Relaxed surfaces of AgGeSiP3 (Cm)

Miller indices refer to the conventional cell with roughly a = 12.8 Å, b = 3.8 Å, c = 5.6 Å, beta = 115.8°. A slab's termination, or an adsorbate's site, needn't be the most stable one. Unless it was free, the lattice is the bulk crystal's, which may come from another functional.

A (010) slab with NH3 added as an adsorbate (4 Ag, 4 Ge, 3 H, 1 N, 12 P and 4 Si atoms), relaxed in RPBE with the first 12 atoms held:
28
Lattice="5.703 0 0 0.036 11.6475 0 0 0 20.141" pbc="T T F"
P 4.459 5.882 5.561
P 4.071 9.482 5.827
P 3.958 2.054 5.899
Ag 5.381 11.618 6.333
Ge 5.27 3.882 6.397
Si 5.253 7.739 6.461
P 1.622 0.043 7.864
Si 2.832 1.908 7.864
P 1.464 3.749 7.864
Ag 2.862 5.827 7.864
P 1.354 7.83 7.864
Ge 2.87 9.701 7.864
P 4.227 1.965 9.731
P 4.312 9.597 9.782
Ge 0.073 3.889 9.873
P 4.469 5.849 9.877
Si 0.035 7.708 9.856
Ag 0.209 11.598 9.983
Ge 2.433 9.765 11.261
Ag 2.515 5.895 11.413
Si 2.731 1.985 11.467
P 1.119 7.949 11.821
P 1.32 3.691 11.875
P 1.651 0.105 12.14
H 4.892 2.78 12.661
N 4.044 2.221 12.926
H 4.392 1.299 13.216
H 3.608 2.665 13.741

A (010) slab with NH3 added as an adsorbate (4 Ag, 4 Ge, 3 H, 1 N, 12 P and 4 Si atoms), relaxed in RPBE with the first 12 atoms held:
28
Lattice="5.703 0 0 0.036 11.6475 0 0 0 20.141" pbc="T T F"
P 4.459 5.882 5.561
P 4.071 9.482 5.827
P 3.958 2.054 5.899
Ag 5.381 11.618 6.333
Ge 5.27 3.882 6.397
Si 5.253 7.739 6.461
P 1.622 0.043 7.864
Si 2.832 1.908 7.864
P 1.464 3.749 7.864
Ag 2.862 5.827 7.864
P 1.354 7.83 7.864
Ge 2.87 9.701 7.864
P 4.144 1.951 9.746
P 4.41 9.633 9.758
Ge 5.714 3.907 9.89
P 4.46 5.898 9.881
Si 0.079 7.727 9.853
Ag 0.255 0.086 10.034
Si 2.325 1.788 11.141
Ag 2.506 5.643 11.405
Ge 2.748 9.622 11.472
P 1.257 7.833 11.778
P 1.191 3.544 11.888
P 1.734 11.622 12.228
H 4.941 8.777 12.808
N 4.065 9.254 13.12
H 4.326 10.149 13.545
H 3.608 8.672 13.828

A (010) slab (4 Ag, 4 Ge, 12 P and 4 Si atoms), relaxed in RPBE with the first 12 atoms held:
24
Lattice="5.703 0 0 0.036 11.6475 0 0 0 20.141" pbc="T T F"
P 4.459 5.882 5.561
P 4.071 9.482 5.827
P 3.958 2.054 5.899
Ag 5.381 11.618 6.333
Ge 5.27 3.882 6.397
Si 5.253 7.739 6.461
P 1.622 0.043 7.864
Si 2.832 1.908 7.864
P 1.464 3.749 7.864
Ag 2.862 5.827 7.864
P 1.354 7.83 7.864
Ge 2.87 9.701 7.864
P 4.179 1.935 9.749
P 4.369 9.631 9.787
Ge 0.03 3.911 9.889
P 4.452 5.881 9.877
Si 0.06 7.712 9.86
Ag 0.277 0.025 10.053
Si 2.376 1.821 11.166
Ge 2.507 9.716 11.295
Ag 2.493 5.736 11.415
P 1.183 7.886 11.806
P 1.221 3.571 11.883
P 1.708 0.02 12.284
